Relaxed surfaces of SnGeO4 (P-421m)

Miller indices refer to the conventional cell with roughly a = 4.6 Å, c = 6.0 Å. A slab's termination, or an adsorbate's site, needn't be the most stable one. Unless it was free, the lattice is the bulk crystal's, which may come from another functional.

A (100) slab (4 Ge, 16 O and 4 Sn atoms), relaxed in r2SCAN:
24
Lattice="4.5844 0 0 0 6.0839 0 0 0 22.9961" pbc="T T F"
O 3.988 3.619 7.01
O 3.77 0.854 7.13
Sn 4.483 5.277 8.003
Ge 4.409 2.259 8.101
O 0.929 0.851 8.816
O 1.006 3.728 8.908
O 3.212 2.375 9.484
O 3.16 5.216 9.532
Ge 2.226 3.775 10.347
Sn 2.233 0.789 10.352
O 1.296 2.378 11.24
O 1.378 5.225 11.207
O 3.67 0.859 11.789
O 3.588 3.706 11.757
Ge 4.518 2.309 12.649
Sn 4.525 5.295 12.644
O 0.868 0.868 13.464
O 0.92 3.709 13.513
O 3.298 2.356 14.088
O 3.221 5.233 14.18
Ge 2.116 3.825 14.895
Sn 2.191 0.806 14.993
O 1.478 5.23 15.866
O 1.696 2.465 15.986

A (100) slab with H added as an adsorbate (8 Ge, 1 H, 32 O and 8 Sn atoms, net moment 0.9 μB), relaxed in r2SCAN with the first 28 atoms held:
49
Lattice="4.5844 6.0839 0 -4.5844 6.0839 0 0 0 22.9961" pbc="T T F"
O -0.597 3.619 5.76
O -0.597 9.703 5.76
O -0.815 6.937 5.88
O 3.77 6.937 5.88
Sn -0.101 5.277 6.753
Sn -0.101 11.361 6.753
Ge -0.176 2.259 6.851
Ge -0.176 8.342 6.851
O -3.655 6.935 7.566
O 0.929 6.935 7.566
O 1.006 3.728 7.658
O 1.006 9.812 7.658
O -1.373 2.375 8.234
O -1.373 8.459 8.234
O -1.424 5.216 8.282
O 3.16 5.216 8.282
Ge -2.359 3.775 9.097
Ge 2.226 3.775 9.097
Sn -2.352 6.873 9.102
Sn 2.233 6.873 9.102
O 1.296 2.378 9.99
O -3.206 5.225 9.957
O 1.378 5.225 9.957
O 1.296 8.462 9.99
O -0.996 3.706 10.507
O -0.914 6.943 10.539
O 3.67 6.943 10.539
O -0.996 9.79 10.507
Ge -0.089 2.32 11.386
Sn -0.039 5.309 11.408
Ge -0.027 8.374 11.391
Sn -0.091 11.374 11.394
O 0.922 3.685 12.233
O -3.78 6.949 12.251
O 0.905 6.945 12.276
O 0.894 9.806 12.255
O -1.306 2.451 12.824
O -1.297 8.389 12.795
O 3.154 5.14 12.949
O -1.371 5.248 12.922
Ge 2.186 3.693 13.522
Ge -2.484 3.845 13.623
Sn -2.411 6.856 13.737
Sn 2.318 6.967 13.862
O 1.347 5.021 14.587
O -3.113 5.236 14.629
O 1.758 2.441 14.737
O 1.607 8.65 14.747
H 1.066 4.709 15.455

A (100) slab (8 Ge, 32 O and 8 Sn atoms), relaxed in HSE06+D4 with the first 28 atoms held:
48
Lattice="4.5844 6.0839 0 -4.5844 6.0839 0 0 0 22.9961" pbc="T T F"
O -0.597 3.619 5.76
O -0.597 9.703 5.76
O -0.815 6.937 5.88
O 3.77 6.937 5.88
Sn -0.101 5.277 6.753
Sn -0.101 11.361 6.753
Ge -0.176 2.259 6.851
Ge -0.176 8.342 6.851
O -3.655 6.935 7.566
O 0.929 6.935 7.566
O 1.006 3.728 7.658
O 1.006 9.812 7.658
O -1.373 2.375 8.234
O -1.373 8.459 8.234
O -1.424 5.216 8.282
O 3.16 5.216 8.282
Ge -2.359 3.775 9.097
Ge 2.226 3.775 9.097
Sn -2.352 6.873 9.102
Sn 2.233 6.873 9.102
O 1.296 2.378 9.99
O -3.206 5.225 9.957
O 1.378 5.225 9.957
O 1.296 8.462 9.99
O -0.996 3.706 10.507
O -0.914 6.943 10.539
O 3.67 6.943 10.539
O -0.996 9.79 10.507
Ge -0.067 2.31 11.385
Sn -0.061 5.295 11.377
Ge -0.067 8.394 11.385
Sn -0.061 11.378 11.377
O 0.918 3.714 12.239
O -3.717 6.952 12.187
O 0.867 6.952 12.187
O 0.918 9.798 12.239
O -1.281 2.356 12.808
O -1.281 8.44 12.808
O -1.362 5.237 12.899
O 3.222 5.237 12.899
Ge -2.468 3.839 13.609
Ge 2.117 3.839 13.609
Sn -2.393 6.901 13.696
Sn 2.191 6.901 13.696
O -3.094 5.249 14.568
O 1.49 5.249 14.568
O 1.711 2.472 14.685
O 1.711 8.556 14.685

A (100) slab with H added as an adsorbate (8 Ge, 1 H, 32 O and 8 Sn atoms, net moment 1 μB), relaxed in HSE06+D4 with the first 28 atoms held:
49
Lattice="4.5844 6.0839 0 -4.5844 6.0839 0 0 0 22.9961" pbc="T T F"
O -0.597 3.619 5.76
O -0.597 9.703 5.76
O -0.815 6.937 5.88
O 3.77 6.937 5.88
Sn -0.101 5.277 6.753
Sn -0.101 11.361 6.753
Ge -0.176 2.259 6.851
Ge -0.176 8.342 6.851
O -3.655 6.935 7.566
O 0.929 6.935 7.566
O 1.006 3.728 7.658
O 1.006 9.812 7.658
O -1.373 2.375 8.234
O -1.373 8.459 8.234
O -1.424 5.216 8.282
O 3.16 5.216 8.282
Ge -2.359 3.775 9.097
Ge 2.226 3.775 9.097
Sn -2.352 6.873 9.102
Sn 2.233 6.873 9.102
O 1.296 2.378 9.99
O -3.206 5.225 9.957
O 1.378 5.225 9.957
O 1.296 8.462 9.99
O -0.996 3.706 10.507
O -0.914 6.943 10.539
O 3.67 6.943 10.539
O -0.996 9.79 10.507
Ge -0.092 2.323 11.373
Sn -0.035 5.31 11.396
Ge -0.026 8.374 11.379
Sn -0.096 11.373 11.38
O 0.917 3.682 12.209
O -3.784 6.948 12.222
O 0.893 9.809 12.226
O 0.903 6.948 12.253
O -1.305 2.461 12.796
O -1.295 8.389 12.765
O 3.149 5.129 12.912
O -1.368 5.251 12.89
Ge 2.185 3.692 13.487
Ge -2.484 3.852 13.581
Sn -2.411 6.857 13.686
Sn 2.322 6.981 13.832
O 1.362 4.997 14.562
O -3.103 5.247 14.574
O 1.766 2.426 14.684
O 1.614 8.663 14.7
H 1.076 4.674 15.421
